Relaxed surfaces of AgGe2AsP2 (Cmc21)

Miller indices refer to the conventional cell with roughly a = 11.7 Å, b = 6.7 Å, c = 6.4 Å. A slab's termination, or an adsorbate's site, needn't be the most stable one. Unless it was free, the lattice is the bulk crystal's, which may come from another functional.

A (010) slab (8 Ag, 8 As, 16 Ge and 16 P atoms), relaxed in r2SCAN+rVV10:
48
Lattice="6.4455 0 0 0 11.8081 0 0 0 25.8301" pbc="T T F"
P 0.722 2.064 7.18
As 0.423 5.904 7.239
P 0.722 9.744 7.18
As 4.166 0 7.471
Ag 2.889 5.904 7.809
Ge 2.819 1.902 7.862
Ge 2.819 9.906 7.862
P 4.022 3.819 8.433
P 4.022 7.989 8.433
Ag 0.046 0 8.539
Ge 0.014 3.854 8.48
Ge 0.014 7.954 8.48
Ag 3.61 0 10.178
Ge 3.218 3.931 10.63
Ge 3.218 7.877 10.63
P 0.836 3.824 10.7
P 0.836 7.984 10.7
As 0.957 0 10.889
Ag 0.005 5.904 11.611
P 4.091 2.012 11.709
P 4.091 9.796 11.709
As 3.934 5.904 11.756
Ge 0.041 1.967 11.903
Ge 0.041 9.841 11.903
Ge 3.264 1.967 13.927
Ge 3.264 9.841 13.927
P 0.868 2.012 14.121
As 0.712 5.904 14.075
P 0.868 9.796 14.121
Ag 3.227 5.904 14.219
As 4.179 0 14.941
P 4.059 3.824 15.13
P 4.059 7.984 15.13
Ge 6.441 3.931 15.2
Ge 6.441 7.877 15.2
Ag 0.387 0 15.652
Ag 3.269 0 17.291
P 0.8 3.819 17.397
Ge 3.237 3.854 17.35
P 0.8 7.989 17.397
Ge 3.237 7.954 17.35
Ge 6.042 1.902 17.968
Ag 6.112 5.904 18.021
Ge 6.042 9.906 17.968
As 0.943 0 18.359
P 3.945 2.064 18.65
As 3.645 5.904 18.591
P 3.945 9.744 18.65

A (001) slab (4 Ag, 4 As, 8 Ge and 8 P atoms), relaxed in r2SCAN+rVV10 with the first 12 atoms held:
24
Lattice="6.8031 0 0 3.4015 5.904 0 0 0 24.9077" pbc="T T F"
Ag 2.072 0 10.437
Ge 5.705 1.996 10.423
Ge 2.303 3.908 10.423
As 4.585 0 11.12
P 7.891 2.078 11.262
P 4.49 3.826 11.262
Ge 7.901 1.996 13.645
Ge 4.5 3.908 13.645
Ag 4.731 0 13.66
As 2.218 0 14.343
P 5.715 2.078 14.485
P 2.314 3.826 14.485
Ge 7.811 2.042 7.092
Ge 4.41 3.862 7.092
As 2 0 7.815
Ag 4.519 0 7.787
P 5.673 2.125 8.065
P 2.272 3.779 8.065
Ag 2.533 0 16.867
Ge 5.982 1.992 16.864
Ge 2.58 3.912 16.864
P 1.409 2.042 17.614
P 4.81 3.862 17.614
As 4.967 0 17.873

A (001) slab (4 Ag, 4 As, 8 Ge and 8 P atoms), relaxed in r2SCAN+rVV10 with the first 12 atoms held:
24
Lattice="6.8031 0 0 3.4015 5.904 0 0 0 24.9077" pbc="T T F"
Ag 2.072 0 10.437
Ge 5.705 1.996 10.423
Ge 2.303 3.908 10.423
As 4.585 0 11.12
P 7.891 2.078 11.262
P 4.49 3.826 11.262
Ge 7.901 1.996 13.645
Ge 4.5 3.908 13.645
Ag 4.731 0 13.66
As 2.218 0 14.343
P 5.715 2.078 14.485
P 2.314 3.826 14.485
Ge 7.818 2.044 7.081
Ge 4.416 3.86 7.081
As 2.005 0 7.821
Ag 4.524 0 7.783
P 5.68 2.125 8.065
P 2.279 3.779 8.065
Ag 2.405 0 16.894
Ge 5.91 2.001 16.869
Ge 2.508 3.903 16.869
P 1.321 2.052 17.64
P 4.722 3.852 17.64
As 4.875 0 17.823
